Relaxed structures from a DFT study of AlBr adsorbed on Al/Sc-terminated Al3Sc(111)

They can include metastable forms and reference structures, such as a clean host or a free molecule. Learned potentials proposed many of the starting structures, and made any amorphous part.

A slab (Al49BrSc16), relaxed in rev-vdW-DF2 with the first 32 atoms held:
66
Lattice="11.5808 0 0 -5.7904 10.0292 0 0 0 25" pbc="T T F"
Sc 0 0 6
Al 2.895 0 6
Sc 5.79 0 6
Al 8.686 0 6
Al -1.448 2.507 6
Al 1.448 2.507 6
Al 4.343 2.507 6
Al 7.238 2.507 6
Sc -2.895 5.015 6
Al 0 5.015 6
Sc 2.895 5.015 6
Al 5.79 5.015 6
Al -4.343 7.522 6
Al -1.448 7.522 6
Al 1.448 7.522 6
Al 4.343 7.522 6
Al 1.448 0.836 8.364
Al 4.343 0.836 8.364
Al 7.238 0.836 8.364
Al 10.133 0.836 8.364
Sc 0 3.343 8.364
Al 2.895 3.343 8.364
Sc 5.79 3.343 8.364
Al 8.686 3.343 8.364
Al -1.448 5.85 8.364
Al 1.448 5.85 8.364
Al 4.343 5.85 8.364
Al 7.238 5.85 8.364
Sc -2.895 8.358 8.364
Al 0 8.358 8.364
Sc 2.895 8.358 8.364
Al 5.79 8.358 8.364
Sc 2.893 1.668 10.699
Sc 8.685 1.672 10.72
Sc -0.007 6.69 10.698
Sc 5.792 6.689 10.7
Al 0.01 1.685 10.762
Al 5.778 1.686 10.765
Al -1.437 4.185 10.76
Al 1.413 4.162 10.776
Al 4.369 4.164 10.771
Al 7.219 4.183 10.766
Al -2.9 6.713 10.793
Al 2.892 6.725 10.776
Al -4.329 9.185 10.792
Al -1.474 9.184 10.792
Al 1.448 9.181 10.76
Al 4.336 9.179 10.763
Sc 5.811 0.012 13.115
Sc 11.548 0.019 13.126
Al -1.306 2.599 13.128
Al 7.106 2.582 13.141
Sc 2.895 5.015 13.054
Sc 8.686 4.989 13.116
Al 2.886 9.864 13.129
Al 1.478 2.518 13.245
Al 4.321 2.524 13.234
Al 0.014 5.031 13.241
Al 5.765 5.025 13.233
Al -4.33 7.541 13.247
Al 1.441 7.502 13.242
Al 4.348 7.491 13.245
Al -2.905 10.008 13.247
Al -1.464 7.531 13.256
Al 8.72 1.657 14.985
Br 8.694 1.674 17.273

A slab (Al49BrSc16), relaxed in rev-vdW-DF2 with the first 32 atoms held:
66
Lattice="11.5808 0 0 -5.7904 10.0292 0 0 0 25" pbc="T T F"
Sc 0 0 6
Al 2.895 0 6
Sc 5.79 0 6
Al 8.686 0 6
Al -1.448 2.507 6
Al 1.448 2.507 6
Al 4.343 2.507 6
Al 7.238 2.507 6
Sc -2.895 5.015 6
Al 0 5.015 6
Sc 2.895 5.015 6
Al 5.79 5.015 6
Al -4.343 7.522 6
Al -1.448 7.522 6
Al 1.448 7.522 6
Al 4.343 7.522 6
Al 1.448 0.836 8.364
Al 4.343 0.836 8.364
Al 7.238 0.836 8.364
Al 10.133 0.836 8.364
Sc 0 3.343 8.364
Al 2.895 3.343 8.364
Sc 5.79 3.343 8.364
Al 8.686 3.343 8.364
Al -1.448 5.85 8.364
Al 1.448 5.85 8.364
Al 4.343 5.85 8.364
Al 7.238 5.85 8.364
Sc -2.895 8.358 8.364
Al 0 8.358 8.364
Sc 2.895 8.358 8.364
Al 5.79 8.358 8.364
Sc 2.889 1.675 10.7
Sc 8.689 1.667 10.701
Al 4.338 4.165 10.748
Sc 0.005 6.686 10.701
Al -4.333 9.205 10.748
Al -0.006 1.71 10.783
Al 5.789 1.711 10.771
Al -1.448 4.179 10.811
Al 1.411 4.165 10.783
Al 7.242 4.175 10.783
Al -2.89 6.685 10.783
Al 2.885 6.717 10.775
Sc 5.775 6.695 10.755
Al -1.483 9.175 10.771
Al 1.478 9.176 10.762
Al 4.311 9.187 10.775
Sc 0.013 10.022 13.048
Al 5.745 4.852 13.076
Sc 2.901 5.013 13.091
Al -4.225 7.642 13.076
Sc -5.786 10.025 13.091
Al 2.917 0.014 13.236
Al -1.422 2.522 13.229
Al 4.342 2.482 13.236
Al 7.223 2.452 13.195
Al 0 4.985 13.229
Al 1.471 7.535 13.238
Al -1.408 7.563 13.195
Al 2.895 10.003 13.238
Al 1.435 2.514 13.263
Sc 8.633 5.045 13.307
Al 4.325 7.532 13.294
Al 6.291 6.398 15.095
Br 8.329 5.221 16.064

A slab (Al49BrSc16), relaxed in rev-vdW-DF2 with the first 32 atoms held:
66
Lattice="11.5808 0 0 -5.7904 10.0292 0 0 0 25" pbc="T T F"
Sc 0 0 6
Al 2.895 0 6
Sc 5.79 0 6
Al 8.686 0 6
Al -1.448 2.507 6
Al 1.448 2.507 6
Al 4.343 2.507 6
Al 7.238 2.507 6
Sc -2.895 5.015 6
Al 0 5.015 6
Sc 2.895 5.015 6
Al 5.79 5.015 6
Al -4.343 7.522 6
Al -1.448 7.522 6
Al 1.448 7.522 6
Al 4.343 7.522 6
Al 1.448 0.836 8.364
Al 4.343 0.836 8.364
Al 7.238 0.836 8.364
Al 10.133 0.836 8.364
Sc 0 3.343 8.364
Al 2.895 3.343 8.364
Sc 5.79 3.343 8.364
Al 8.686 3.343 8.364
Al -1.448 5.85 8.364
Al 1.448 5.85 8.364
Al 4.343 5.85 8.364
Al 7.238 5.85 8.364
Sc -2.895 8.358 8.364
Al 0 8.358 8.364
Sc 2.895 8.358 8.364
Al 5.79 8.358 8.364
Sc 2.883 1.669 10.711
Sc 8.694 1.667 10.712
Sc -0.005 6.689 10.703
Sc 5.786 6.698 10.711
Al -0.002 1.711 10.772
Al 5.788 1.702 10.772
Al -1.427 4.176 10.768
Al 1.417 4.173 10.776
Al 4.364 4.167 10.777
Al 7.211 4.166 10.772
Al -2.893 6.715 10.771
Al 2.885 6.716 10.776
Al -4.318 9.179 10.768
Al -1.472 9.177 10.771
Al 1.46 9.177 10.768
Al 4.308 9.176 10.772
Sc 5.788 0.021 13.098
Sc 11.577 0.003 13.061
Al 4.167 2.412 13.15
Sc 2.913 5.005 13.106
Sc 8.667 5.007 13.098
Al 5.785 5.215 13.149
Al 7.421 2.402 13.161
Al -1.381 2.541 13.223
Al 1.386 2.527 13.242
Al -0.005 5.011 13.245
Al -1.452 7.525 13.246
Al 1.45 7.529 13.242
Al -4.299 7.569 13.232
Al 4.296 7.566 13.243
Al -2.913 9.968 13.232
Al 2.9 9.956 13.225
Al 5.785 3.347 14.922
Br 5.774 3.353 17.201
